Relaxed structures: amorphous SiO2/HfO2 with an oxide layer of 75% Cs and 25% Sm

Each slab has the added oxide between SiO2 below and HfO2 above. Learned potentials melted, quenched and relaxed it. DFT then relaxed only its middle, for up to 12 steps.

A slab (Cs6Hf24O102Si24Sm2), relaxed in r2SCAN:
158
Lattice="10.5 0 0 0 10.5 0 0 0 31" pbc="T T F"
O 4.485 0.013 5.132
O 4.401 7.62 5.194
O 4.502 2.638 5.678
Si 3.951 9.093 5.731
O 2.312 8.982 5.772
O 3.802 5.15 5.874
Si 5.057 1.201 6.129
O 6.688 1.162 6.294
O 2.048 3.235 6.506
Si 3.596 3.694 6.522
Si 4.222 6.594 6.475
O 0.42 6.954 6.909
Si 1.615 8.083 6.981
O 10.227 4.294 7.131
O 8.996 0.065 7.181
O 5.656 6.439 7.217
O 4.698 9.013 7.194
O 8.428 6.353 7.407
O 2.917 7.122 7.39
Si 7.608 0.792 7.61
O 4.47 0.941 7.646
Si 0.862 3.185 7.606
Si 9.959 5.845 7.648
O 0.477 1.61 7.789
O 0.916 9.347 7.782
Si 10.395 0.1 8.043
O 4.059 3.789 8.07
Si 6.963 6.134 8.109
Si 5.059 10.08 8.342
O 6.933 4.547 8.4
O 8.03 2.126 8.481
O 6.671 10.283 8.509
O 1.39 3.783 9.033
O 10.295 5.894 9.209
Si 7.231 3.26 9.292
O 6.941 7.101 9.394
Si 4.362 3.222 9.527
O 10.096 10.452 9.636
O 5.821 2.546 9.652
O 4.544 9.594 9.785
Si 0.727 4.906 10.098
O 3.394 2.09 10.17
O 4.37 4.523 10.465
O 7.96 3.646 10.643
O 1.978 5.778 10.619
O 4.215 7.066 10.63
Si 7.57 7.525 10.833
O 8.89 8.43 10.762
Si 4.7 8.541 11.023
Si 3.507 5.717 11.093
Si 9.943 9.681 11.093
O 10.217 4.61 11.334
O 6.276 8.384 11.497
O 7.957 6.157 11.613
O 0.946 9.039 11.551
Si 2.892 2.103 11.7
Si 8.614 4.639 11.781
O 1.918 3.38 12.042
O 2.216 0.729 12.051
O 9.364 0.084 12.234
Cs 6.78 1.089 12.244
O 3.676 9.067 12.161
Si 2.144 9.657 12.487
O 3.536 5.414 12.712
O 4.015 2.658 12.821
Si 2.989 3.939 13.216
O 8.389 4.083 13.219
Cs 10.337 2.097 14.064
O 1.953 9.551 14.06
Cs 0.329 6.367 14.158
O 2.353 4.014 14.632
Cs 4.741 7.009 15.392
Cs 6.849 3.374 15.621
Sm 2.485 10.107 16.186
O 0.008 4.262 16.285
Cs 8.906 8.866 16.262
O 4.673 10.068 16.438
O 2.264 6.016 16.532
O 1.468 1.599 16.598
O 3.876 3.054 16.695
Hf 2.066 3.988 16.73
O 1.304 8.351 16.77
O 8.052 5.959 16.95
O 5.562 5.07 17.659
Si 1.677 7.045 17.673
O 9.666 0.884 17.825
Hf 9.42 4.833 17.83
Si 0.618 1.558 17.983
O 6.438 8.317 18.024
Hf 5.669 10.202 18.105
O 5.978 1.771 18.344
O 0.463 6.155 18.445
O 0.743 3.11 18.519
Hf 4.633 3.44 18.466
Hf 6.702 6.403 18.489
O 8.39 3.336 18.559
O 2.914 4.613 18.553
O 2.632 7.546 18.875
O 9.941 8.471 18.91
O 1.228 0.477 19.093
O 7.632 10.462 19.254
O 3.272 2.231 19.459
O 4.316 9.953 19.462
O 8.372 6.039 19.557
Hf 9.675 10.247 19.639
Hf 7.395 2.133 19.81
O 5.087 6.778 20.047
Hf 1.874 3.916 20.11
O 6.136 3.871 20.233
Hf 10.018 6.982 20.281
Hf 2.891 0.578 20.496
Hf 3.206 7.652 20.808
O 9.327 1.409 20.939
O 0.349 4.967 20.953
Sm 6.749 9.165 21.127
O 6.489 1.105 21.327
O 3.581 4.271 21.257
O 9.149 8.919 21.28
O 1.531 2.445 21.44
O 1.233 7.558 21.354
Hf 5.364 5.365 21.475
O 3.672 9.285 21.839
O 1.346 10.377 21.773
O 3.941 1.374 22.014
O 6.642 7.129 22.067
O 9.311 6.558 22.271
Hf 0.122 1.351 22.543
O 3.747 6.565 22.483
Hf 2.966 3.023 22.942
Hf 5.671 1.323 23.131
Hf 10.444 4.945 23.066
Hf 10.3 8.341 23.063
O 6.352 4.928 23.178
O 6.481 9.776 23.236
O 1.936 4.646 23.381
Hf 2.839 10.055 23.616
O 10.029 2.98 23.662
Hf 7.702 6.598 23.697
O 2.087 1.483 23.788
O 9.988 10.312 23.759
O 4.721 3.107 23.89
O 1.554 8.61 23.92
O 7.509 1.687 23.954
O 0.467 6.521 24.167
Hf 2.559 6.679 24.171
O 8.644 8.277 24.315
O 4.556 0.298 24.44
O 8.765 5.02 24.404
Hf 5.363 4.82 24.913
O 3.676 8.412 24.872
Hf 5.595 8.863 24.853
Hf 8.277 10.436 24.874
O 6.161 6.891 25.024
Hf 8.402 3.063 25.088
O 3.609 5.552 25.415
O 6.747 3.821 25.887
O 9 1.407 25.993
O 6.835 9.744 26.044

A slab (Cs6Hf24O102Si24Sm2), relaxed in r2SCAN:
158
Lattice="10.5 0 0 0 10.5 0 0 0 30" pbc="T T F"
O 0.985 2.749 5.108
O 1.237 5.369 5.234
O 4.037 5.784 5.306
O 2.121 0.061 5.482
O 10.129 0.573 5.483
O 2.299 7.861 5.46
O 9.185 4.072 5.691
Si 1.067 1.28 5.817
Si 0.334 4.105 5.805
O 6.572 4.59 5.793
Si 2.515 6.272 5.783
O 8.583 8.67 5.787
O 7.373 2.01 5.87
O 6.233 7.219 5.854
Si 5.492 5.781 6.12
Si 7.741 3.559 6.321
O 6.373 9.893 6.327
Si 1.964 9.177 6.357
Si 9.562 9.841 6.395
Si 7.108 8.425 6.486
Si 7.122 0.737 6.885
O 0.416 9.106 6.907
O 8.574 0.166 7.412
O 1.441 1.63 7.386
O 0.587 4.054 7.406
O 2.531 6.176 7.4
O 5.068 5.57 7.68
O 2.905 9.26 7.683
O 7.752 3.458 7.977
O 3.155 3.699 7.95
O 7.347 8.009 8.046
O 6.284 1.317 8.141
Si 1.657 3.068 8.122
Si 3.575 5.255 8.235
O 9.171 6.374 8.945
Si 6.861 2.572 9.022
Si 8.294 7.641 9.299
Si 2.571 9.267 9.253
O 2.241 0.281 9.691
O 1.455 2.771 9.725
O 5.642 3.453 9.665
O 1.333 8.325 9.679
O 3.352 5.649 9.758
O 9.242 8.894 9.818
O 3.867 8.716 10.06
O 7.759 2.045 10.296
Sm 10.129 5.155 10.495
Si 2.301 1.607 10.582
O 7.251 7.463 10.567
Si 0.058 8.447 10.698
O 3.86 1.972 10.787
Si 4.902 3.17 11.103
O 8.24 4.412 11.257
Si 2.987 5.448 11.336
O 10.252 7.104 11.478
Si 3.856 8.386 11.64
Si 7.687 2.996 11.665
O 1.548 4.921 11.665
O 4.042 4.311 11.825
O 0.392 9.629 11.774
O 3.298 6.907 12.023
Si 6.556 7.296 11.968
O 1.693 1.308 12.05
O 6.108 2.799 12.125
O 5.403 8.443 12.146
O 6.042 5.797 12.348
O 2.982 9.477 12.445
Si 1.546 10.285 12.732
Cs 8.209 10.131 12.816
O 8.519 2.46 12.964
O 7.439 7.368 13.397
Si 6.816 5.87 13.807
O 7.989 4.812 14.113
O 1.26 10.297 14.266
Si 8.499 3.249 14.442
Cs 2.1 3.078 14.51
O 5.796 5.788 15.045
O 9.872 3.253 15.177
Cs 2.806 7.726 15.243
O 7.208 2.645 15.274
Hf 6.084 4.087 16.158
Cs 5.708 0.249 16.387
Cs 9.973 0.641 16.608
Cs 9.168 6.428 16.64
O 4.394 3.422 16.65
O 7.741 9.078 17.299
O 6.959 4.53 17.781
Sm 3.978 3.463 18.981
O 2.103 4.847 19.006
O 2.098 2.214 19.105
O 6.079 2.345 19.121
O 9.475 4.798 19.14
O 5.666 10.113 19.088
O 9.417 2.276 19.159
O 2.405 7.567 19.193
O 5.833 7.588 19.195
O 9.476 7.559 19.213
Hf 7.653 8.9 19.184
O 2.405 10.027 19.16
O 9.598 10.043 19.175
Hf 7.775 3.51 19.418
Hf 0.605 3.627 19.637
Hf 0.688 8.868 19.703
Hf 4.114 8.897 19.675
O 4.304 5.175 20.414
O 7.463 5.067 20.646
Hf 2.414 6.126 20.615
Hf 9.392 0.905 20.712
Hf 2.392 0.977 20.716
Hf 5.872 0.997 20.66
Hf 9.358 6.211 20.696
O 7.615 10.367 20.707
Hf 5.908 6.364 20.769
O 4.093 2.294 21.059
O 0.643 5.054 21.066
O 0.687 10.29 21.099
O 4.121 10.288 21.08
O 0.622 2.321 21.209
O 7.691 2.351 21.171
O 0.654 7.543 21.192
O 4.115 7.577 21.222
O 7.681 7.564 21.158
O 2.384 1.163 22.842
O 5.893 1.167 22.84
O 9.394 1.166 22.836
O 2.382 6.415 22.844
O 5.892 6.42 22.84
O 9.389 6.42 22.847
O 2.387 3.688 23.042
O 5.89 3.691 23.032
O 9.388 3.694 23.034
O 2.397 8.94 23.039
O 5.896 8.944 23.031
O 9.399 8.941 23.039
Hf 0.636 2.573 23.325
Hf 4.14 2.576 23.328
Hf 7.641 2.576 23.321
Hf 0.646 7.824 23.332
Hf 4.146 7.827 23.326
Hf 7.646 7.827 23.327
Hf 2.388 5.159 24.427
Hf 5.891 5.161 24.422
Hf 9.388 5.16 24.427
Hf 2.397 10.409 24.428
Hf 5.899 10.409 24.422
Hf 9.399 10.412 24.423
O 0.64 1.198 24.797
O 4.143 1.2 24.796
O 7.65 1.2 24.791
O 0.64 6.448 24.804
O 4.138 6.451 24.794
O 7.637 6.452 24.799
O 0.634 4.007 24.854
O 4.142 4.011 24.852
O 7.638 4.01 24.85
O 0.651 9.256 24.86
O 4.152 9.259 24.854
O 7.646 9.26 24.852

A slab (Cs6Hf24O102Si24Sm2), relaxed in r2SCAN:
158
Lattice="10.5 0 0 0 10.5 0 0 0 30" pbc="T T F"
O 5.09 1.649 5.106
O 2.459 2.173 5.122
O 3.092 10.142 5.089
O 7.808 2.2 5.371
O 2.63 7.328 5.396
Si 3.602 1.123 5.592
O 6.095 4.151 5.633
O 10.441 2.784 5.686
O 9.418 0.23 5.85
Si 6.279 2.517 5.823
O 2.141 4.635 5.78
O 0.182 6.115 5.842
Si 3.26 8.761 5.939
Si 1.507 3.139 6.018
Si 9.194 1.832 6.148
Si 1.749 6.162 6.172
O 4.846 8.746 6.163
O 8.343 5.433 6.279
O 9.32 8.074 6.406
Si 6.777 5.261 6.623
O 6.265 6.781 6.578
O 7.219 9.412 6.701
Si 9.443 6.507 6.778
Si 8.832 9.543 6.802
Si 6.088 8.315 7.069
O 3.617 1.126 7.222
O 6.202 2.205 7.422
O 2.619 8.9 7.417
O 1.699 2.822 7.613
O 8.988 1.961 7.772
O 1.749 6.509 7.779
O 6.53 4.688 8.123
Si 3.077 2.262 8.25
O 4.138 3.494 8.35
O 9.324 9.931 8.301
O 9.465 6.393 8.409
Si 5.746 3.326 8.5
Si 2.61 7.685 8.491
O 5.972 8.357 8.701
O 3.969 6.852 8.805
Si 9.23 0.891 8.982
O 2.968 1.629 9.706
Si 5.156 7.425 9.753
O 0.062 1.219 9.867
O 2.189 8.472 9.856
O 6.076 2.855 9.994
Si 9.614 6.271 10.023
O 8.015 0.826 10.06
O 5.944 6.212 10.432
O 9.048 7.761 10.541
O 8.4 5.234 10.573
O 0.499 5.854 10.575
O 4.478 8.205 11.015
Si 2.982 8.836 11.229
Si 3.107 1.468 11.287
Si 7.104 5.651 11.416
Si 0.306 1.024 11.465
Si 5.905 2.824 11.587
O 3.352 10.4 11.575
Si 8.012 0.681 11.674
O 0.578 9.986 11.82
O 1.64 1.895 11.902
O 4.31 2.424 11.895
Cs 2.603 5.157 11.88
O 6.395 4.302 12.125
Si 8.617 8.103 12.051
O 7.933 9.616 12.131
O 9.4 1.398 12.22
O 6.765 1.588 12.215
O 7.531 6.885 12.443
O 2.181 8.177 12.483
O 9.908 8.034 13.049
Si 0.803 8.955 13.116
O 1.102 9.556 14.521
Cs 4.522 0.285 14.753
Cs 8.991 5.356 14.922
Cs 9.581 1.312 15.637
Cs 3.293 6.713 15.653
O 6.58 2.597 16.109
O 6.853 6.531 16.427
O 0.767 5.792 16.527
O 7.282 10.186 16.548
Sm 6.258 4.557 17.304
Cs 0.071 8.377 17.356
Hf 6.422 1.253 17.512
O 4.813 0.017 17.584
O 9.526 3.48 17.61
Sm 6.507 8.344 17.597
O 2.198 3.181 17.684
Hf 0.758 4.46 17.912
O 4.244 5.173 17.945
O 4.351 7.989 18.012
O 5.266 2.64 18.538
O 7.958 1.417 18.873
Hf 3.561 3.363 19.201
O 7.402 4.68 19.192
Hf 3.827 9.876 19.197
O 2.179 5.284 19.337
O 8.005 8.848 19.328
Hf 3.895 6.547 19.426
O 2.497 8.307 19.445
O 2.89 1.241 19.485
Hf 8.806 3.256 19.592
O 10.36 4.455 19.865
Hf 8.952 0.04 20.003
O 5.8 6.931 20.056
O 0.317 9.864 20.15
O 5.328 9.578 20.34
O 10.1 1.776 20.412
O 4.662 4.656 20.486
Hf 1.506 1.331 20.977
Hf 6.576 5.076 21.019
O 0.138 6.902 21.027
Hf 6.841 8.426 21.032
Hf 1.196 5.249 21.114
Hf 1.379 8.403 21.103
O 2.28 3.208 21.218
O 7.875 3.495 21.425
O 2.735 6.72 21.486
O 7.746 6.686 21.599
O 7.997 10.113 21.59
O 2.544 10.164 21.558
O 1.411 1.484 23.177
O 6.66 1.479 23.189
O 1.406 4.979 23.177
O 6.656 4.973 23.191
O 1.408 8.481 23.179
O 6.657 8.47 23.19
O 3.94 1.478 23.373
O 9.188 1.476 23.383
O 3.936 4.983 23.375
O 9.183 4.974 23.391
O 3.938 8.481 23.375
O 9.186 8.476 23.386
Hf 2.822 3.23 23.656
Hf 8.072 3.224 23.677
Hf 2.821 6.731 23.659
Hf 8.071 6.725 23.677
Hf 2.823 10.231 23.659
Hf 8.075 10.226 23.673
Hf 0.164 1.477 24.768
Hf 5.406 1.477 24.77
Hf 0.163 4.975 24.769
Hf 5.405 4.978 24.771
Hf 0.161 8.477 24.769
Hf 5.405 8.477 24.771
O 1.459 3.23 25.135
O 6.701 3.224 25.15
O 1.457 6.728 25.136
O 6.702 6.722 25.15
O 1.457 10.232 25.134
O 6.701 10.226 25.14
O 4.259 3.229 25.186
O 9.516 3.224 25.203
O 4.259 6.731 25.19
O 9.517 6.728 25.199
O 4.258 10.229 25.193
O 9.515 10.228 25.199

A slab (Cs6Hf24O102Si24Sm2), relaxed in r2SCAN:
158
Lattice="10.5 0 0 0 10.5 0 0 0 30" pbc="T T F"
O 1.002 2.716 5.194
O 2.278 7.878 5.215
O 2.104 0.169 5.257
O 9.487 4.816 5.311
O 1.642 5.239 5.323
O 3.65 2.209 5.459
O 10.461 9.365 5.518
Si 0.465 4.179 5.736
Si 2.14 1.703 5.809
Si 1.547 9.244 5.798
O 4.192 6.049 5.901
Si 2.596 6.413 5.921
O 9.032 7.354 5.902
O 7.857 9.764 5.864
O 6.905 5.936 5.959
O 5.622 3.816 6.058
O 6.033 1.217 6.231
Si 8.516 5.862 6.172
Si 9.152 8.893 6.33
Si 4.952 2.414 6.407
Si 5.515 5.344 6.574
Si 6.982 0.121 6.933
O 0.287 3.91 7.326
O 2.01 1.713 7.445
O 1.738 9.137 7.401
O 2.138 6.531 7.476
O 8.753 5.523 7.736
O 6.092 9.52 7.763
O 8.085 0.843 7.916
O 4.447 2.524 7.957
O 9.304 9.105 7.965
O 5.449 5.414 8.21
O 3.814 0.083 8.325
Si 2.284 7.912 8.298
Si 9.769 4.477 8.426
Si 3.244 1.565 8.487
O 3.886 8.082 8.547
Si 4.805 9.402 8.734
Si 9.105 10.458 8.898
O 0.098 0.465 9.378
O 9.152 3.348 9.426
O 3.05 5.244 9.522
O 0.278 5.301 9.455
Si 4.674 5.218 9.634
O 1.575 7.524 9.697
O 2.385 2.003 9.763
Si 1.659 5.903 10.077
O 8.245 10.142 10.22
O 4.831 9.65 10.348
Si 1.22 1.083 10.444
O 5.099 3.867 10.43
O 5.233 6.461 10.5
Cs 8.58 7.178 10.646
Si 9.432 2.954 11.022
O 2.229 10.479 11.182
O 4.361 1.527 11.287
O 0.367 2.204 11.264
Si 3.899 10.496 11.424
O 8.275 1.916 11.564
O 1.674 5.79 11.673
Si 8.296 0.24 11.797
Si 4.595 3.048 11.768
O 9.196 4.21 11.983
Si 5.439 6.573 12.118
O 3.239 3.745 12.331
O 5.997 8.053 12.309
O 6.683 5.647 12.536
O 9.539 10.165 12.542
O 6.838 10.491 12.456
O 4.045 6.21 12.839
O 5.714 3.003 12.917
Si 2.704 5.227 12.863
O 4.309 9.938 12.893
Hf 7.458 3.952 13.093
Si 5.875 9.404 13.191
Cs 10.371 7.821 14.106
O 1.956 5.23 14.224
Cs 0.417 2.867 14.701
O 6.222 9.125 14.688
O 7.884 4.19 14.877
Cs 4.515 1.597 15.606
O 8.564 7.587 16.352
Cs 2.955 6.863 16.508
Hf 6.793 8.58 16.653
Sm 8.316 5.386 16.936
O 5.716 7.059 17.017
O 9.99 3.819 17.07
O 5.884 10.318 17.085
Cs 10.336 0.153 17.578
O 4.154 1.682 18.599
O 1.413 2.146 18.722
O 6.929 5.339 18.767
O 4.235 5.442 18.826
O 1.558 5.462 18.849
O 1.469 8.574 18.768
O 7.057 8.664 18.763
O 6.892 1.723 18.885
Hf 0.315 3.787 18.904
O 9.498 5.622 18.883
O 4.346 8.811 18.884
Hf 5.417 0.146 19.035
Sm 5.42 3.521 19.12
Hf 5.398 7.072 19.204
Hf 0.382 7.075 19.404
O 9.106 0.083 20.085
O 9.189 3.382 20.061
Hf 2.652 1.779 20.318
Hf 8.083 5.351 20.412
Hf 2.829 8.954 20.395
Hf 8.056 1.762 20.465
Hf 2.905 5.289 20.463
O 9.263 7.397 20.548
Hf 8.034 8.97 20.496
O 3.956 0.144 20.552
O 3.866 3.499 20.647
O 3.941 7.114 20.681
O 6.704 7.003 20.843
O 6.626 0.039 20.878
O 1.505 0.087 20.893
O 1.363 3.716 20.866
O 6.81 3.663 20.915
O 1.469 7.035 20.976
O 7.842 1.849 22.543
O 7.845 5.356 22.546
O 7.843 8.848 22.55
O 2.595 1.854 22.555
O 2.598 5.351 22.562
O 2.595 8.846 22.555
O 5.315 1.842 22.743
O 0.071 1.852 22.745
O 0.072 5.349 22.749
O 0.07 8.85 22.743
O 5.319 8.843 22.749
O 5.32 5.345 22.752
Hf 1.186 0.099 23.035
Hf 6.433 0.095 23.032
Hf 1.188 3.6 23.043
Hf 6.431 3.594 23.027
Hf 1.189 7.099 23.04
Hf 6.437 7.095 23.037
Hf 3.851 1.841 24.14
Hf 9.098 1.849 24.129
Hf 3.854 5.342 24.145
Hf 9.098 5.349 24.132
Hf 3.851 8.841 24.14
Hf 9.101 8.849 24.132
O 2.559 0.098 24.506
O 7.807 0.105 24.501
O 2.559 3.594 24.518
O 7.806 3.601 24.494
O 2.559 7.101 24.517
O 7.808 7.1 24.511
O 5.002 0.091 24.565
O 10.248 0.099 24.558
O 5.003 3.589 24.562
O 10.246 3.598 24.564
O 5.002 7.091 24.567
O 10.248 7.101 24.558

A slab (Cs6Hf24O102Si24Sm2), relaxed in r2SCAN:
158
Lattice="10.5 0 0 0 10.5 0 0 0 30" pbc="T T F"
O 3.56 4.599 5.071
O 1.228 3.155 5.273
O 6.222 5.467 5.325
O 5.62 2.829 5.397
O 1.014 5.761 5.423
O 0.452 0.403 5.668
Si 5.069 4.354 5.717
Si 2.032 4.522 5.722
O 8.871 6.285 5.738
O 6.392 0.08 5.782
O 6.923 8.059 5.846
O 0.21 8.219 5.928
Si 7.275 6.494 6.08
Si 0.953 1.858 6.234
Si 10.4 6.647 6.225
Si 6.131 1.59 6.349
Si 10.399 9.663 6.601
Si 7.186 9.444 6.66
O 2.431 1.623 6.844
O 8.786 9.761 6.771
O 7.603 1.926 6.908
O 10.278 2.245 7.288
O 4.848 4.446 7.324
O 2.263 4.556 7.334
O 5.017 1.381 7.502
O 8.531 4.134 7.664
O 7.056 6.276 7.671
Si 8.781 2.547 7.796
O 0.083 6.417 7.835
Si 3.51 1.493 8.036
O 0.661 9.747 8.046
O 6.623 9.384 8.196
Si 3.548 4.322 8.293
Si 7.683 5.137 8.602
O 3.064 0.186 8.845
O 3.448 2.837 8.941
Si 1.517 10.379 9.245
O 8.606 1.932 9.262
O 3.65 5.496 9.376
Si 10.364 6.11 9.385
O 8.834 5.735 9.582
O 6.643 4.806 9.782
Si 6.643 9.039 9.823
O 0.875 1.245 9.882
O 0.798 4.853 9.864
O 6.825 7.453 10.284
O 7.817 10.042 10.348
O 0.082 7.315 10.445
O 1.576 9.338 10.44
O 5.222 9.387 10.548
Si 7.983 1.177 10.593
Si 3.768 5.861 10.947
Si 6.658 5.959 10.993
O 6.76 1.883 11.229
O 3.501 7.431 11.164
Si 0.371 1.536 11.399
Si 1.184 4.551 11.405
O 9.306 1.291 11.622
O 5.192 5.583 11.596
O 2.76 4.804 11.686
O 0.814 3.042 11.84
Si 4.465 8.637 11.803
Si 1.793 9.56 12.014
Si 0.067 7.206 12.068
Cs 4.311 1.95 12.302
O 7.584 5.701 12.272
O 3.344 9.712 12.349
O 1.12 0.495 12.421
O 0.462 5.646 12.352
O 1.108 8.283 12.722
O 9.222 7.52 12.85
O 5.337 8.184 13.016
Si 8.227 6.424 13.648
Cs 7.562 2.892 13.833
Cs 9.187 10.046 14.394
O 5.855 0.188 14.493
O 8.956 5.313 14.498
O 7.289 7.362 14.537
Cs 1.355 4.923 15.031
Hf 5.894 8.86 14.955
O 4.349 8.368 16.133
O 0.481 0.402 16.549
O 7.232 9.259 16.56
Cs 3.945 0.916 16.923
O 1.667 7.053 17.014
Cs 7.412 5.733 17.212
O 0.277 3.64 17.343
Hf 3.479 7.461 17.667
Sm 0.536 8.981 17.85
Hf 0.13 1.782 17.905
O 4.302 5.57 17.884
Hf 7.246 9.592 18.456
O 9.235 0 18.556
O 9.706 7.274 18.644
O 2.591 8.977 18.739
Sm 0.681 5.387 18.75
O 5.928 8.079 18.843
O 1.779 1.432 18.871
O 6.205 0.679 18.959
O 2.609 6.58 19.527
O 4.345 2.961 19.646
O 9.593 2.226 19.684
Hf 3.892 4.925 19.692
O 2.074 4.044 20.118
O 9.457 5.076 20.14
O 6.949 3.567 20.314
O 8.048 9.029 20.405
O 0.318 9.087 20.388
Hf 5.865 1.879 20.513
Hf 9.488 0.201 20.567
Hf 2.441 2.126 20.609
Hf 9.356 7.29 20.636
Hf 2.235 8.162 20.717
Hf 5.831 7.718 20.806
Hf 8.759 3.461 20.947
O 4.126 8.677 21.038
O 4.7 6.051 21.098
O 0.726 1.118 21.32
O 4.104 1.127 21.285
O 7.78 1.198 21.287
O 7.569 6.548 21.278
O 0.714 6.681 21.267
O 2.417 2.454 22.891
O 5.919 2.458 22.888
O 9.411 2.461 22.892
O 2.433 7.704 22.884
O 5.926 7.707 22.884
O 9.418 7.708 22.89
O 2.425 5.176 23.083
O 5.925 5.179 23.086
O 9.425 5.182 23.094
O 2.421 10.428 23.08
O 5.926 10.432 23.079
O 9.424 10.431 23.082
Hf 0.672 1.044 23.373
Hf 4.173 1.046 23.368
Hf 7.673 1.05 23.371
Hf 0.677 6.292 23.373
Hf 4.177 6.295 23.37
Hf 7.673 6.298 23.376
Hf 2.423 3.708 24.476
Hf 5.922 3.708 24.476
Hf 9.421 3.709 24.48
Hf 2.427 8.957 24.469
Hf 5.926 8.96 24.468
Hf 9.424 8.961 24.474
O 0.667 2.412 24.846
O 4.172 2.415 24.843
O 7.666 2.416 24.849
O 0.682 7.663 24.84
O 4.181 7.665 24.841
O 7.67 7.667 24.848
O 0.677 4.854 24.906
O 4.171 4.858 24.901
O 7.672 4.859 24.905
O 0.675 10.104 24.899
O 4.174 10.107 24.893
O 7.676 10.11 24.896

A slab (Cs6Hf24O102Si24Sm2), relaxed in r2SCAN:
158
Lattice="10.5 0 0 0 10.5 0 0 0 30" pbc="T T F"
O 8.038 7.598 5.217
O 9.515 9.741 5.239
O 1.297 8.131 5.302
O 1.614 5.299 5.42
O 1.598 0.231 5.467
O 8.597 4.931 5.602
O 2.584 2.646 5.716
O 6.602 9.758 5.696
Si 8.099 9.102 5.847
Si 0.568 9.525 5.8
Si 1.216 6.733 6.143
O 4.185 0.449 6.178
O 0.085 3.268 6.214
Si 1.607 3.85 6.224
Si 8.619 6.443 6.181
Si 2.69 1.112 6.299
O 10.165 6.702 6.582
Si 9.147 3.828 6.678
O 7.977 2.748 6.844
Si 5.559 10.349 6.836
O 0.426 9.484 7.426
O 2.138 6.81 7.478
O 8.351 9.051 7.458
O 6.371 1.012 7.583
O 7.773 6.522 7.554
O 2.039 4.202 7.743
O 2.243 1.185 7.869
O 9.152 0.88 8.044
Si 7.746 1.691 8.039
O 5.19 9.317 8.067
O 9.245 4.48 8.186
Si 9.56 9.828 8.214
Si 2.451 5.575 8.491
Si 8.066 5.465 8.734
O 4.051 5.562 8.736
O 6.657 4.666 8.813
Si 2.566 1.177 9.454
Si 4.815 9.529 9.594
O 3.869 0.298 9.653
O 7.479 1.868 9.666
Si 5.361 5.271 9.698
O 9.712 9.662 9.794
O 1.579 5.63 9.87
O 1.201 0.609 10.101
O 8.697 6.064 10.075
O 3.007 2.536 10.22
O 0.991 8.169 10.188
O 6.209 9.923 10.343
O 4.008 8.373 10.351
O 5.877 6.524 10.532
Cs 10.195 3.037 10.689
Si 6.741 0.906 10.788
O 4.953 4.137 10.754
Si 0.649 9.699 10.801
Si 1.25 6.797 10.949
Si 4.234 2.826 11.341
O 5.489 1.71 11.382
Si 8.85 6.594 11.601
O 8.337 8.2 11.633
Si 3.226 8.486 11.805
O 2.092 9.619 11.825
O 7.828 0.464 11.929
O 10.458 6.39 11.869
O 2.504 6.994 11.968
O 10.239 9.94 12.204
Si 8.674 9.633 12.438
Sm 6.188 7.484 12.483
O 7.927 5.891 12.675
O 3.69 2.946 12.798
O 4.328 8.683 12.93
Cs 1.617 4.382 13.837
O 8.227 9.315 13.948
Cs 4.883 0.772 14.28
O 6.006 7.316 14.803
Cs 1.46 9.538 14.861
Cs 6.698 4.372 15.247
O 2.424 1.849 15.769
O 3.367 7.471 15.822
Si 4.954 7.563 15.998
Sm 7.957 8.353 16.019
O 0.886 6.114 16.195
O 3.296 4.335 16.285
O 8.647 6.393 16.41
Si 3.323 2.745 16.699
O 5.494 8.951 16.747
O 4.909 2.304 16.913
Cs 10.271 2.204 17.056
Hf 2.568 5.989 17.1
O 5.193 6.321 17.069
O 9.749 9.274 17.062
Hf 10.021 5.917 17.735
O 2.952 2.695 18.338
O 1.239 4.779 18.358
O 1.793 7.703 18.377
O 1.219 0.383 18.59
O 6.735 0.655 18.586
O 8.811 4.594 18.552
O 6.997 7.766 18.576
Hf 0.294 9.159 18.685
Hf 5.613 9.43 18.753
O 6.088 4.099 18.91
Hf 5.098 2.209 18.955
Hf 5.582 6.098 18.966
O 4.177 0.248 19.19
O 9.764 7.244 19.243
O 3.632 5.602 19.253
O 4.564 7.889 19.633
O 9.024 2.327 19.915
Hf 2.324 4.039 19.968
O 9.238 9.632 19.99
Hf 2.437 0.863 20.078
Hf 7.813 3.932 20.077
Hf 7.991 0.737 20.201
Hf 2.654 7.455 20.172
Hf 8.136 7.843 20.212
O 3.843 2.559 20.484
O 6.572 2.288 20.649
O 1.261 2.437 20.648
O 6.995 5.982 20.57
O 1.695 9.305 20.593
O 6.706 9.403 20.621
O 1.534 5.878 20.732
O 2.633 0.647 22.287
O 7.883 0.647 22.291
O 2.631 4.147 22.289
O 7.883 4.147 22.293
O 2.633 7.647 22.286
O 7.885 7.646 22.292
O 0.104 0.647 22.48
O 5.355 0.647 22.484
O 0.103 4.148 22.484
O 5.353 4.145 22.483
O 0.104 7.648 22.483
O 5.357 7.646 22.483
Hf 1.219 2.398 22.771
Hf 6.471 2.397 22.776
Hf 1.218 5.899 22.77
Hf 6.47 5.895 22.774
Hf 1.22 9.397 22.768
Hf 6.471 9.396 22.773
Hf 3.883 0.645 23.873
Hf 9.136 0.645 23.875
Hf 3.882 4.144 23.874
Hf 9.133 4.146 23.877
Hf 3.883 7.646 23.87
Hf 9.134 7.647 23.876
O 2.588 2.399 24.245
O 2.587 5.901 24.244
O 7.838 5.898 24.25
O 2.589 9.4 24.243
O 7.839 9.399 24.249
O 5.03 2.396 24.3
O 7.84 2.399 24.251
O 10.281 2.395 24.297
O 5.028 5.895 24.296
O 10.28 5.897 24.298
O 5.03 9.395 24.296
O 10.282 9.397 24.296
